Relaxed surfaces of Zr3C2 (R-3m)

Miller indices refer to the conventional cell with roughly a = 3.3 Å, c = 24.1 Å. A slab's termination, or an adsorbate's site, needn't be the most stable one. Unless it was free, the lattice is the bulk crystal's, which may come from another functional.

A (01-15) slab (12 C and 18 Zr atoms), relaxed in PBEsol:
30
Lattice="3.3103 0 0 1.6552 9.3508 0 0 0 27.9733" pbc="T T F"
Zr 1.655 6.6 7.621
C 3.31 5.197 7.733
C 3.31 1.865 7.978
Zr 1.655 3.513 7.987
Zr 1.655 0.391 8.162
Zr 3.31 5.282 10.041
C 1.655 3.726 10.212
Zr 3.31 2.059 10.335
C 1.655 0.357 10.397
Zr 1.655 8.207 10.569
Zr 1.655 3.77 12.463
C 3.31 2.253 12.67
Zr 1.655 0.568 12.752
C 1.655 8.233 12.845
Zr 3.31 6.733 13.064
Zr 3.31 2.276 14.91
C 1.655 0.776 15.129
Zr 1.655 8.441 15.221
C 3.31 6.755 15.303
Zr 1.655 5.239 15.51
Zr 1.655 0.801 17.404
Zr 3.31 6.95 17.638
C 1.655 8.651 17.576
C 1.655 5.283 17.762
Zr 3.31 3.727 17.933
Zr 1.655 8.617 19.811
Zr 1.655 5.496 19.987
C 3.31 7.144 19.995
C 3.31 3.812 20.241
Zr 1.655 2.408 20.352

A (0001) slab (4 C and 6 Zr atoms), relaxed in PBEsol:
10
Lattice="3.3103 0 0 -1.6552 2.8668 0 0 0 28.1928" pbc="T T F"
Zr 0 0 7.535
C 1.655 0.956 8.657
Zr 0 1.911 10.078
C 0 0 11.473
Zr 1.655 0.956 12.642
Zr 0 1.911 15.551
C 0 0 16.72
Zr 1.655 0.956 18.115
C 0 1.911 19.536
Zr 0 0 20.658

A (01-12) slab (12 C and 18 Zr atoms), relaxed in PBEsol:
30
Lattice="3.3103 0 0 0 8.262 0 0 0 31.4717" pbc="T T F"
Zr 0 1.611 7.742
C 1.655 0.301 8.144
Zr 0 7.04 8.92
C 1.655 5.474 9.377
Zr 0 4.096 9.967
Zr 1.655 1.074 10.359
C 0 7.898 10.991
Zr 1.655 6.343 11.589
C 0 4.741 12.149
Zr 1.655 3.375 12.776
Zr 0 0.343 13.118
C 1.655 7.214 13.767
Zr 0 5.63 14.34
C 1.655 4.041 14.926
Zr 0 2.67 15.568
Zr 1.655 7.885 15.904
C 0 6.514 16.546
Zr 1.655 4.926 17.131
C 0 3.342 17.705
Zr 1.655 1.951 18.353
Zr 0 7.18 18.696
C 1.655 5.815 19.323
Zr 0 4.212 19.883
C 1.655 2.657 20.481
Zr 0 1.219 21.113
Zr 1.655 6.459 21.505
C 0 5.081 22.095
Zr 1.655 3.516 22.551
C 0 1.993 23.327
Zr 1.655 0.682 23.73

A (0 1 -1 11) slab (12 C and 18 Zr atoms), relaxed in PBEsol:
30
Lattice="3.3103 0 0 1.6552 13.2327 0 0 0 25.4801" pbc="T T F"
Zr 3.31 3.434 7.576
C 1.655 4.825 7.901
Zr 3.31 6.4 8.527
C 1.655 8.047 8.899
Zr 1.655 1.057 9.273
Zr 3.31 9.426 9.299
C 3.31 2.521 9.59
Zr 1.655 4.153 10.189
C 3.31 5.758 10.666
Zr 1.655 11.973 11.005
Zr 1.655 7.268 11.067
C 1.655 0.235 11.317
Zr 3.31 1.85 11.872
C 1.655 3.462 12.413
Zr 3.31 9.695 12.675
Zr 3.31 4.952 12.805
C 1.655 11.185 13.067
Zr 3.31 12.797 13.608
C 3.31 1.179 14.163
Zr 1.655 7.38 14.413
Zr 1.655 2.674 14.475
C 3.31 8.889 14.814
Zr 1.655 10.494 15.291
C 3.31 12.126 15.89
Zr 3.31 0.357 16.208
Zr 3.31 5.221 16.181
C 1.655 6.6 16.581
Zr 3.31 8.248 16.953
C 1.655 9.822 17.579
Zr 3.31 11.213 17.904

A (0 2 -2 13) slab (18 C and 27 Zr atoms), relaxed in PBEsol:
45
Lattice="3.3103 0 0 1.6552 20.3165 0 0 0 24.2718" pbc="T T F"
C 3.31 11.578 7.539
Zr 1.655 10.126 7.605
Zr 1.655 13.255 7.736
C 3.31 14.946 7.668
Zr 1.655 16.367 7.741
C 3.31 0.657 8.691
Zr 3.31 19.481 8.675
C 3.31 3.998 8.846
Zr 1.655 2.292 8.896
Zr 1.655 5.426 8.875
Zr 3.31 8.334 9.827
C 1.655 9.855 9.773
Zr 3.31 11.559 9.917
C 1.655 13.224 9.97
Zr 3.31 14.788 9.972
Zr 1.655 17.625 10.851
C 3.31 19.159 10.881
Zr 3.31 0.543 11.055
C 1.655 2.227 11.143
Zr 3.31 3.795 11.136
Zr 1.655 6.572 12.03
C 3.31 8.109 12.025
Zr 1.655 9.799 12.136
C 3.31 11.488 12.247
Zr 1.655 13.025 12.242
Zr 3.31 15.802 13.136
C 1.655 17.37 13.128
Zr 3.31 19.054 13.217
C 3.31 0.438 13.391
Zr 1.655 1.972 13.42
Zr 3.31 4.809 14.3
C 1.655 6.373 14.302
Zr 3.31 8.038 14.354
Zr 3.31 11.263 14.445
C 1.655 9.742 14.499
Zr 1.655 14.171 15.397
C 3.31 15.599 15.426
Zr 1.655 17.305 15.376
Zr 3.31 0.116 15.596
C 3.31 18.94 15.581
Zr 1.655 3.23 16.531
Zr 1.655 6.342 16.536
C 3.31 4.651 16.604
C 3.31 8.019 16.733
Zr 1.655 9.471 16.667

A (01-18) slab (12 C and 18 Zr atoms), relaxed in PBEsol:
30
Lattice="3.3103 0 0 0 11.0929 0 0 0 26.1695" pbc="T T F"
Zr 0 4.02 7.575
C 1.655 5.47 7.66
Zr 0 7.126 8.026
C 1.655 8.823 8.138
Zr 0 10.246 8.337
Zr 1.655 1.987 9.603
C 0 3.504 9.703
Zr 1.655 5.187 10.023
C 0 6.847 10.242
Zr 1.655 8.404 10.405
Zr 0 0.002 11.613
C 1.655 1.526 11.769
Zr 0 3.207 12.06
C 1.655 4.869 12.341
Zr 0 6.396 12.46
Zr 1.655 9.101 13.71
C 0 10.628 13.828
Zr 1.655 1.197 14.109
C 0 2.878 14.4
Zr 1.655 4.402 14.556
Zr 0 7.093 15.765
C 1.655 8.65 15.927
Zr 0 10.31 16.147
C 1.655 0.9 16.466
Zr 0 2.417 16.567
Zr 1.655 5.251 17.833
C 0 6.674 18.032
Zr 1.655 8.371 18.143
C 0 10.026 18.509
Zr 1.655 0.384 18.595

A (0 1 -1 11) slab (12 C and 18 Zr atoms), relaxed in PBEsol with the first 12 atoms held:
30
Lattice="3.3103 0 0 1.6552 13.2327 0 0 0 24.9178" pbc="T T F"
Zr 3.31 12.801 10.452
C 3.31 1.177 10.983
Zr 1.655 2.652 11.339
Zr 1.655 7.44 11.307
C 3.31 8.915 11.663
Zr 1.655 10.524 12.194
C 3.31 12.133 12.724
Zr 3.31 5.163 13.048
Zr 3.31 0.375 13.08
C 1.655 6.638 13.405
Zr 3.31 8.247 13.935
C 1.655 9.855 14.466
Zr 1.655 11.977 7.887
C 1.655 0.167 8.171
Zr 1.655 7.413 8.181
Zr 3.31 1.75 8.793
C 1.655 3.392 9.18
Zr 3.31 4.83 9.492
C 3.31 7.2 9.499
Zr 3.31 9.679 9.592
C 1.655 11.193 9.926
Zr 1.655 2.864 14.682
Zr 3.31 11.352 14.794
C 3.31 4.387 15.199
Zr 1.655 6.02 15.63
C 3.31 7.643 16.201
Zr 3.31 0.633 16.41
Zr 1.655 9.05 16.507
C 1.655 2.077 16.872
Zr 3.31 3.556 17.212

A (1 0 -1 28) slab (26 C and 39 Zr atoms), relaxed in PBEsol:
65
Lattice="3.3103 0 0 0 27.9384 0 0 0 29.2846" pbc="T T F"
Zr 0 5.588 7.546
Zr 1.655 8.118 8.338
C 1.655 5.966 8.895
Zr 0 10.86 9.21
Zr 1.655 3.75 9.701
C 0 8.729 9.724
Zr 1.655 13.596 10.041
C 1.655 1.778 10.487
Zr 0 6.473 10.517
C 1.655 11.435 10.562
Zr 0 16.331 10.861
C 0 4.2 11.225
Zr 1.655 9.186 11.36
C 0 14.174 11.388
Zr 0 1.934 11.728
Zr 1.655 19.069 11.672
C 1.655 6.945 12.142
Zr 0 11.934 12.19
C 1.655 16.92 12.205
Zr 0 21.818 12.486
Zr 1.655 4.765 12.661
C 0 9.696 12.978
Zr 1.655 14.687 13.014
C 0 19.669 13.013
Zr 1.655 24.567 13.293
Zr 0 7.511 13.532
C 1.655 12.45 13.8
Zr 0 17.433 13.832
C 1.655 22.42 13.826
Zr 0 27.354 14.135
Zr 1.655 10.27 14.371
Zr 1.655 20.184 14.642
C 0 25.172 14.62
C 0 15.195 14.664
Zr 1.655 2.159 14.913
Zr 0 13.013 15.15
C 1.655 17.947 15.459
Zr 0 22.934 15.452
C 1.655 27.917 15.484
Zr 0 4.918 15.752
Zr 1.655 15.8 15.992
C 0 2.733 16.307
C 0 20.698 16.272
Zr 1.655 25.681 16.27
Zr 1.655 7.664 16.624
Zr 0 18.549 16.799
Zr 0 0.494 17.094
C 1.655 5.484 17.143
C 1.655 23.447 17.079
Zr 0 10.495 17.556
Zr 1.655 21.298 17.612
Zr 1.655 3.243 17.925
C 0 26.193 17.896
C 0 8.229 18.06
Zr 0 24.036 18.423
C 1.655 0.994 18.722
Zr 0 5.956 18.767
C 1.655 10.651 18.798
Zr 1.655 26.771 19.244
C 0 3.7 19.561
Zr 1.655 8.679 19.584
Zr 0 1.569 20.074
C 1.655 6.463 20.39
Zr 1.655 4.31 20.947
Zr 0 6.841 21.739

A (21-31) slab (20 C and 30 Zr atoms), relaxed in PBEsol:
50
Lattice="8.262 0 0 -1.9895 8.5294 0 0 0 26.417" pbc="T T F"
Zr 1.581 4.048 7.638
C 0.877 2.156 8.085
Zr 8.224 0.047 8.522
Zr 1.027 7.162 8.746
C 5.26 6.524 8.896
C 0.324 5.155 8.966
Zr 4.527 4.558 9.235
Zr -0.592 3.032 9.546
Zr 2.323 1.828 9.707
C 6.787 0.943 9.85
C -0.423 8.229 10.011
Zr 3.942 7.418 10.315
Zr -1.327 6.116 10.488
C 6.01 3.976 10.821
Zr 1.697 4.9 10.782
C 0.926 2.776 11.173
Zr 5.333 1.882 11.292
Zr 0.029 0.626 11.634
Zr 0.967 7.924 11.827
C 5.355 7.032 12.034
C 0.257 5.837 12.248
Zr 4.65 4.934 12.386
Zr -0.652 3.712 12.676
Zr 2.306 2.45 12.911
C 6.669 1.564 13.074
C 1.593 0.363 13.342
Zr 3.967 8.007 13.506
Zr -1.337 6.745 13.741
Zr 1.622 5.523 14.031
C 6.016 4.62 14.169
C 0.917 3.424 14.383
Zr 5.306 2.532 14.589
Zr -0.029 1.301 14.783
Zr 2.929 0.045 15.125
C 5.346 7.681 15.244
Zr 4.576 5.556 15.634
C 0.262 6.481 15.596
Zr -0.662 4.341 15.928
Zr 2.33 3.039 16.102
C 6.695 2.228 16.406
C 1.475 0.984 16.567
Zr 5.939 0.1 16.71
Zr -1.398 7.424 16.871
Zr 1.745 5.899 17.182
C 1.013 3.933 17.521
C 5.948 5.302 17.451
Zr 5.245 3.295 17.671
Zr 0.038 1.88 17.895
C 5.395 8.3 18.332
Zr 4.692 6.408 18.779

A (02-21) slab (16 C and 24 Zr atoms), relaxed in PBEsol:
40
Lattice="3.3103 0 0 -1.6552 16.1041 0 0 0 28.5261" pbc="T T F"
Zr 1.655 2.497 7.788
C 0 1.261 8.386
Zr 0 10.5 9.161
Zr 0 16.019 9.41
C 1.655 9.284 9.788
C 1.655 14.55 10.132
Zr 0 2.399 10.455
Zr 0 7.908 10.804
Zr 0 13.3 10.942
C 1.655 1.121 11.309
C 1.655 6.463 11.534
Zr 1.655 10.411 11.839
Zr 1.655 15.789 12.161
Zr 0 5.206 12.333
C 0 9.108 12.704
C 0 14.312 12.978
Zr 1.655 2.177 13.288
Zr 1.655 7.674 13.561
Zr 1.655 13.06 13.836
C 0 0.937 14.151
C 0 6.179 14.375
Zr 0 10.161 14.69
Zr 0 15.546 14.966
Zr 1.655 4.939 15.238
C 1.655 8.909 15.548
C 1.655 14.112 15.822
Zr 0 1.91 16.193
Zr 0 7.432 16.365
Zr 0 12.809 16.687
C 1.655 0.653 16.992
C 1.655 5.996 17.217
Zr 1.655 9.92 17.584
Zr 1.655 15.312 17.722
Zr 0 4.717 18.071
C 0 8.67 18.394
C 0 13.937 18.738
Zr 1.655 7.201 19.117
Zr 1.655 12.721 19.365
C 0 5.855 20.14
Zr 1.655 4.62 20.738

A (12-32) slab (20 C and 30 Zr atoms), relaxed in PBEsol:
50
Lattice="8.7584 0 0 -3.7536 8.0703 0 0 0 25.6905" pbc="T T F"
Zr -1.05 2.426 7.681
C 0.599 1.198 7.926
Zr -1.306 7.882 8.179
C 0.498 6.427 8.344
Zr 2.256 5.298 8.486
Zr 4.507 2.39 8.745
C 6.339 1.243 8.816
Zr 4.421 7.859 9.191
C -2.494 6.481 9.315
Zr -0.681 5.155 9.605
Zr 1.259 2.339 9.711
C 3.152 1.059 9.864
Zr 1.25 7.718 10.143
C 3.105 6.285 10.267
Zr 4.996 5.078 10.556
Zr 6.873 2.208 10.805
C 0.003 0.948 11.018
Zr -1.86 7.623 11.281
C 0 6.185 11.476
Zr 1.87 4.968 11.662
Zr 3.771 2.077 11.836
C 5.633 0.851 12.096
Zr 3.745 7.493 12.308
C 5.617 6.052 12.508
Zr -1.259 4.852 12.776
Zr 0.634 1.957 12.914
C 2.516 0.757 13.182
Zr 0.634 7.387 13.382
C 2.5 5.959 13.594
Zr 4.362 4.733 13.855
Zr 6.262 1.842 14.028
C 8.133 0.624 14.214
Zr -2.519 7.256 14.41
C -0.629 5.861 14.673
Zr 1.26 4.601 14.885
Zr 3.137 1.731 15.134
C 5.027 0.524 15.423
Zr 3.129 7.162 15.547
C 4.98 5.75 15.826
Zr -1.885 4.47 15.979
Zr 0.055 1.654 16.085
C 1.869 0.328 16.376
Zr -0.042 7.021 16.499
Zr 3.625 4.419 16.946
C 1.794 5.566 16.875
Zr 5.877 1.512 17.204
C 7.635 0.383 17.347
Zr -3.073 6.998 17.512
C -1.225 5.612 17.765
Zr 0.425 4.384 18.009

A (1 2 -3 11) slab (44 C and 66 Zr atoms), relaxed in PBEsol:
110
Lattice="9.4962 0 0 -3.7262 16.5391 0 0 0 25.6852" pbc="T T F"
Zr 0.081 0.185 7.691
C 1.829 1.357 7.978
Zr -0.125 8.862 8.032
Zr 6.443 0.517 8.088
C 5.021 9.799 8.055
Zr 6.612 11.013 8.065
C 8.2 1.786 8.229
Zr 3.619 2.54 8.201
C 1.44 10.154 8.304
Zr 3.446 11.313 8.573
Zr 0.578 3.113 8.671
C 2.532 4.365 8.797
C 5.411 12.694 8.8
Zr 6.978 3.513 8.978
Zr 4.207 5.724 9.005
Zr 0.341 11.842 8.985
Zr -2.374 13.982 9.109
C -0.761 4.886 9.203
C 2.137 13.166 9.185
Zr 4.039 14.421 9.49
Zr 1.178 6.127 9.567
C -3.492 15.804 9.675
C 3.132 7.394 9.791
Zr 7.562 6.614 9.899
Zr 4.863 8.837 9.911
Zr 0.94 14.898 9.933
C -0.174 8.008 10.029
Zr 2.039 0.643 10.06
C 2.7 16.277 10.097
Zr 1.751 9.298 10.432
Zr 8.368 1.045 10.501
C 3.665 10.611 10.688
C 0.798 2.374 10.784
Zr -1.392 9.775 10.848
Zr 5.208 1.487 10.86
Zr 2.623 3.706 11.002
Zr 5.473 11.974 10.951
C 6.978 2.863 11.103
C 0.361 11.143 11.096
Zr 2.32 12.428 11.419
Zr -0.563 4.153 11.45
C 1.371 5.474 11.714
C 4.272 13.741 11.678
Zr 5.776 4.622 11.79
Zr -0.851 12.903 11.829
Zr 3.168 6.825 11.925
Zr 6.061 15.101 11.877
C 7.555 5.989 12.027
C 0.948 14.254 12.051
Zr 0.015 7.287 12.356
Zr 2.904 15.547 12.364
C 8.568 0.304 12.692
C 1.952 8.589 12.657
Zr 6.353 7.754 12.753
Zr -0.254 16.004 12.823
Zr 0.835 1.664 12.932
Zr 3.716 9.954 12.862
C 5.236 0.83 13.028
C -1.38 9.115 12.993
Zr 7.173 2.132 13.329
Zr 0.558 10.411 13.321
C 2.514 11.704 13.634
C -0.367 3.43 13.659
Zr 4.02 2.593 13.76
Zr 6.898 10.857 13.808
Zr 1.412 4.797 13.896
Zr 4.313 13.054 13.857
C 5.817 3.945 13.971
C -0.81 12.216 14.007
Zr 7.751 5.266 14.235
Zr 1.142 13.53 14.267
C 0.211 6.556 14.583
C 3.101 14.815 14.589
Zr 4.565 5.712 14.683
Zr -2.011 13.984 14.734
Zr 1.98 7.932 14.825
Zr 4.854 16.183 14.837
C 6.39 7.045 14.901
C -0.203 15.347 14.997
Zr -1.18 8.374 15.184
Zr 5.438 0.121 15.253
Zr 5.149 8.776 15.626
C 0.761 9.681 15.589
C 7.362 1.411 15.656
Zr 2.326 0.581 15.774
Zr -0.374 2.805 15.786
Zr 2.522 11.06 15.752
C 4.056 2.025 15.894
C 6.954 10.153 16.01
Zr 6.01 3.291 16.118
Zr -0.577 11.536 16.196
C 7.949 4.533 16.482
C 1.325 12.792 16.5
Zr 5.836 11.975 16.576
Zr 2.981 3.694 16.68
Zr 0.211 5.905 16.707
Zr 3.121 14.116 16.7
C 4.656 5.054 16.888
C -1.949 13.264 16.885
Zr 6.61 6.305 17.014
Zr 0.016 14.645 17.112
C 2.022 15.804 17.381
Zr 3.569 6.879 17.485
C -1.012 7.633 17.456
Zr 0.746 8.902 17.597
Zr -3.15 14.945 17.62
C -1.559 16.159 17.63
Zr 7.313 0.557 17.653
C 5.36 8.061 17.707
Zr 7.107 9.234 17.994

A (1 2 -3 11) slab (22 C and 33 Zr atoms), relaxed in PBEsol:
55
Lattice="8.7584 0 0 -3.128 8.9662 0 0 0 25.7029" pbc="T T F"
Zr -0.202 4.811 7.634
C -1.928 5.971 7.806
Zr 4.957 7.394 8.135
C 3.138 8.75 8.399
Zr 4.57 1.064 8.537
Zr 5.628 4.385 8.572
C 3.789 5.66 8.724
Zr 1.927 7.022 9.089
C 0.091 8.525 9.264
Zr 1.402 0.723 9.492
Zr 2.536 3.947 9.458
C 0.626 5.173 9.586
Zr -1.235 6.59 9.93
C 5.661 8 10.134
Zr 6.892 0.242 10.445
Zr -0.618 3.46 10.423
C 6.264 4.669 10.646
Zr 4.401 6.085 10.968
C 2.517 7.489 11.217
Zr 4.992 2.944 11.38
Zr 0.635 8.753 11.428
C 3.125 4.188 11.585
Zr 1.254 5.619 11.894
C -0.617 7.031 12.174
Zr 1.859 2.468 12.319
Zr -2.476 8.276 12.335
C -0.017 3.695 12.549
Zr 6.882 5.125 12.851
C 5.021 6.555 13.154
Zr 7.481 1.974 13.368
Zr 3.146 7.782 13.384
C 5.621 3.219 13.528
Zr 3.751 4.631 13.809
C 1.88 6.062 14.118
Zr 4.37 1.497 14.275
Zr 0.013 7.306 14.323
C 2.488 2.762 14.486
Zr 0.604 4.165 14.735
C -1.259 5.581 15.056
Zr 1.241 1.041 15.258
Zr 5.623 6.79 15.28
C -0.657 2.25 15.569
Zr 6.239 3.66 15.773
C 4.379 5.077 16.116
Zr 6.731 0.561 16.21
Zr 2.469 6.303 16.245
C 4.914 1.725 16.439
Zr 3.078 3.228 16.614
C 1.216 4.59 16.979
Zr -0.624 5.865 17.131
Zr 3.562 0.219 17.166
C 1.867 1.5 17.304
Zr 0.047 2.856 17.568
C 6.933 4.279 17.897
Zr 5.207 5.439 18.068

A (1 2 -3 17) slab (24 C and 36 Zr atoms), relaxed in PBEsol:
60
Lattice="8.7584 0 0 3.128 10.1148 0 0 0 26.453" pbc="T T F"
Zr 8.524 4.303 7.605
C 6.791 5.335 8.009
Zr 5.646 3.594 8.476
Zr 4.928 6.636 8.597
C 3.759 4.81 8.841
C 3.137 7.962 9.107
Zr 2.539 3.026 9.271
Zr 1.914 6.131 9.46
Zr 10.208 9.227 9.47
C 9.395 4.203 9.591
C 8.844 7.589 9.919
Zr 8.128 2.389 10.115
Zr 7.52 5.551 10.217
Zr 7.017 8.663 10.36
C 6.269 3.519 10.551
C 5.656 6.883 10.676
Zr 5.018 1.682 10.991
Zr 4.403 4.846 11.132
Zr 3.768 8.014 11.198
C 3.127 2.853 11.371
C 2.512 6.181 11.635
Zr 1.885 1.046 11.84
Zr 10.006 4.206 11.946
Zr 9.401 7.385 12.085
C 8.76 2.197 12.234
C 8.147 5.542 12.495
Zr 7.506 0.365 12.64
Zr 6.884 3.542 12.801
Zr 6.285 6.747 12.927
C 5.624 1.53 13.094
C 5.011 4.886 13.359
Zr 7.478 9.784 13.526
Zr 3.751 2.874 13.652
Zr 3.129 6.051 13.814
C 2.488 0.874 13.958
C 1.875 4.219 14.219
Zr 4.362 9.146 14.368
Zr 9.387 2.211 14.507
Zr 8.75 5.37 14.613
C 8.124 0.235 14.818
C 7.508 3.563 15.082
Zr 6.233 1.57 15.321
Zr 9.995 8.517 15.255
Zr 5.618 4.734 15.462
C 8.108 9.648 15.777
C 4.366 2.897 15.902
Zr 6.746 7.868 16.093
Zr 3.115 0.865 16.236
Zr 2.507 4.027 16.338
C 4.919 8.942 16.534
C 1.24 2.214 16.862
Zr 8.721 0.285 16.993
Zr 3.555 7.304 16.983
Zr 8.097 3.39 17.182
C 10.627 8.569 17.346
C 6.877 1.606 17.612
Zr 8.835 9.895 17.856
Zr 4.989 2.822 17.977
C 3.844 1.081 18.444
Zr 2.111 2.113 18.848

A (1 2 -3 11) slab (22 C and 33 Zr atoms), relaxed in PBEsol with the first 21 atoms held:
55
Lattice="8.7584 0 0 -3.128 8.9662 0 0 0 25.3892" pbc="T T F"
C 0 3.711 10.794
Zr 6.882 5.125 11.09
C 5.005 6.539 11.386
Zr 7.507 2.014 11.566
Zr 3.128 7.756 11.584
C 5.63 3.231 11.765
Zr 3.754 4.645 12.061
C 1.877 6.059 12.357
Zr 4.379 1.534 12.538
Zr 0 7.276 12.556
C 2.502 2.751 12.736
Zr 0.626 4.165 13.032
C -1.251 5.579 13.328
Zr 1.251 1.054 13.509
Zr 5.63 6.795 13.527
C -0.626 2.271 13.708
Zr 6.256 3.685 14.004
C 4.379 5.098 14.3
Zr 6.882 0.574 14.481
Zr 2.502 6.315 14.498
C 5.005 1.791 14.679
Zr 2.298 3.985 7.734
Zr 1.163 0.684 7.772
C -0.299 8.546 7.759
C 0.56 5.037 7.996
Zr -1.2 6.557 8.261
C 5.597 7.945 8.482
Zr -0.655 3.442 8.692
Zr 6.917 0.141 8.755
C 6.251 4.704 8.879
Zr 4.44 6.102 9.228
C 2.579 7.519 9.469
Zr 5.014 3.014 9.633
Zr 0.661 8.712 9.612
C 3.123 4.217 9.743
Zr 1.262 5.615 10.126
C -0.61 7 10.381
Zr 1.874 2.499 10.579
Zr -2.485 8.27 10.64
Zr 3.117 3.193 14.923
C 1.242 4.606 15.291
Zr 3.765 0.069 15.387
Zr -0.649 5.816 15.455
C 1.867 1.305 15.742
Zr -0.059 2.723 15.911
C 6.871 4.138 16.218
Zr -2.638 8.624 16.349
Zr 4.991 5.338 16.427
C 7.449 0.833 16.66
Zr 5.624 2.283 16.782
C 3.748 3.617 17.187
Zr 2.945 8.177 17.241
Zr 1.965 4.857 17.3
C 4.372 0.525 17.469
Zr 2.679 1.787 17.728

A (1 2 -3 14) slab (24 C and 36 Zr atoms), relaxed in PBEsol:
60
Lattice="8.7584 0 0 0 9.4962 0 0 0 26.0452" pbc="T T F"
C 8.435 7.988 7.722
Zr 6.83 9.185 7.968
Zr 7.398 6.114 8.121
Zr 8.012 2.922 8.229
C 6.266 4.113 8.509
C 5.619 7.376 8.477
Zr 3.798 8.496 8.852
Zr 5.005 2.361 9.081
Zr 4.419 5.449 9.059
C 3.144 3.538 9.412
C 2.57 6.808 9.385
Zr 0.656 8.008 9.594
Zr 1.327 4.898 9.881
Zr 1.907 1.791 9.978
C 8.152 6.255 10.221
C 0.008 2.955 10.255
Zr 6.261 7.499 10.684
Zr 6.895 4.33 10.786
Zr 7.503 1.178 10.861
C 5.631 2.359 11.214
C 5.012 5.672 11.209
Zr 3.154 6.908 11.555
Zr 3.772 3.74 11.694
Zr 4.382 0.573 11.755
C 2.502 1.779 12.106
C 1.877 5.105 12.085
Zr 8.755 6.31 12.413
Zr 0.625 3.16 12.565
Zr 1.225 -0.001 12.668
C 8.12 1.196 13.025
C 7.52 4.525 13.02
Zr 5.656 5.722 13.377
Zr 6.257 2.561 13.48
Zr 6.885 8.908 13.632
C 4.379 3.942 13.939
C 5.005 0.617 13.961
Zr 2.5 5.148 14.29
Zr 3.11 1.981 14.352
Zr 3.728 8.31 14.491
C 1.869 0.049 14.836
C 1.25 3.362 14.831
Zr 8.137 4.544 15.184
Zr 8.744 1.391 15.259
Zr 0.62 7.719 15.361
C 6.873 2.767 15.79
C 7.488 8.963 15.824
Zr 4.974 3.931 16.067
Zr 5.555 0.823 16.165
Zr 6.226 7.209 16.451
C 3.738 2.184 16.633
C 4.311 8.409 16.66
Zr 2.463 0.272 16.986
Zr 1.876 3.361 16.964
Zr 3.084 6.722 17.194
C 0.616 1.609 17.537
C 1.263 7.842 17.569
Zr 7.628 2.8 17.817
Zr 8.242 9.104 17.924
Zr 0.052 6.032 18.078
C 7.205 7.23 18.324

A (1 0 -1 10) slab (12 C and 18 Zr atoms), relaxed in PBEsol:
30
Lattice="3.3103 0 0 0 12.4871 0 0 0 30.6324" pbc="T T F"
Zr 0 12.264 7.649
C 1.655 12.006 8.987
Zr 1.655 1.842 9.293
Zr 0 12.022 10.681
C 0 1.779 10.838
Zr 0 3.948 11.201
C 1.655 11.71 12.289
Zr 1.655 1.581 12.495
C 1.655 3.94 12.693
Zr 1.655 6.119 13.091
Zr 0 11.6 13.758
C 0 1.353 14.186
Zr 0 3.718 14.376
C 0 6.115 14.548
Zr 0 8.33 15.002
Zr 1.655 1.287 15.631
C 1.655 3.501 16.085
Zr 1.655 5.898 16.256
C 1.655 8.263 16.446
Zr 1.655 10.503 16.874
Zr 0 3.498 17.541
C 0 5.676 17.939
Zr 0 8.035 18.138
C 0 10.394 18.343
Zr 1.655 5.668 19.432
C 1.655 7.837 19.794
Zr 1.655 10.082 19.951
Zr 0 7.775 21.34
C 0 10.097 21.645
Zr 1.655 9.839 22.983

A (31-42) slab (26 C and 39 Zr atoms), relaxed in PBEsol:
65
Lattice="8.262 0 0 -2.6527 11.6371 0 0 0 26.9757" pbc="T T F"
Zr 1.724 4.081 7.827
C 0.953 2.188 8.293
Zr 0.989 7.211 8.473
Zr 0.01 0.114 8.899
C 0.298 5.228 8.928
Zr 0.378 10.355 9.283
C 4.633 9.71 9.438
Zr -0.552 3.18 9.667
C -0.325 8.357 9.675
Zr 3.919 7.753 9.915
Zr 2.337 1.982 9.979
C 6.797 1.118 10.119
Zr -1.19 6.261 10.427
C -1.076 11.523 10.438
Zr 3.3 10.735 10.737
Zr 1.74 5.113 10.769
C 6.146 4.217 10.943
Zr -1.969 9.433 11.075
C 0.95 3.045 11.338
Zr 5.372 2.202 11.48
Zr 1.054 8.268 11.51
C 5.367 7.329 11.593
Zr 0.037 0.946 11.947
C 0.287 6.19 12.118
Zr 4.707 5.281 12.26
Zr 0.308 11.355 12.273
C 4.685 10.494 12.505
Zr -0.616 4.1 12.749
C -0.41 9.32 12.88
Zr 3.98 8.424 13.044
Zr 2.317 2.869 13.104
C 6.676 2.002 13.298
Zr -1.326 7.231 13.488
C 1.586 0.823 13.678
Zr 1.63 6.038 13.932
Zr 3.293 11.593 13.871
C 6.019 5.142 14.096
Zr -2.037 10.363 14.227
C 0.925 3.968 14.471
Zr 5.301 3.107 14.703
Zr 0.902 9.181 14.716
C 5.322 8.273 14.858
Zr -0.037 1.879 15.029
C 0.242 7.133 15.383
Zr 2.89 0.623 15.496
Zr 4.556 6.194 15.466
C 4.66 11.417 15.638
Zr -0.684 5.029 15.9
C -0.536 10.245 16.032
Zr 2.309 3.727 16.238
Zr 3.869 9.349 16.207
C 6.685 2.939 16.538
Zr -1.463 8.201 16.549
C 1.465 1.707 16.856
Zr 5.925 0.843 16.997
Zr 1.69 6.709 17.061
C 5.934 6.105 17.301
Zr -2.101 11.282 17.309
C 0.976 4.752 17.538
Zr 5.231 4.107 17.693
C 5.311 9.234 18.048
Zr -0.01 2.711 18.077
Zr 4.62 7.251 18.503
C 7.309 0.637 18.683
Zr 3.885 10.381 19.149
